Relaxed crystal structures

V5GaC2 (P63/mmc), relaxed in r2SCAN:
{"group": "P6_3/mmc", "cell": {"a": 2.863, "c": 26.264}, "sites": [["V", "2a", 0, 0, 0], ["V", "4f", "1/3", "2/3", 0.083], ["V", "4e", 0, 0, 0.1699], ["Ga", "2c", "1/3", "2/3", 0.25], ["C", "4f", "1/3", "2/3", 0.6266]]}
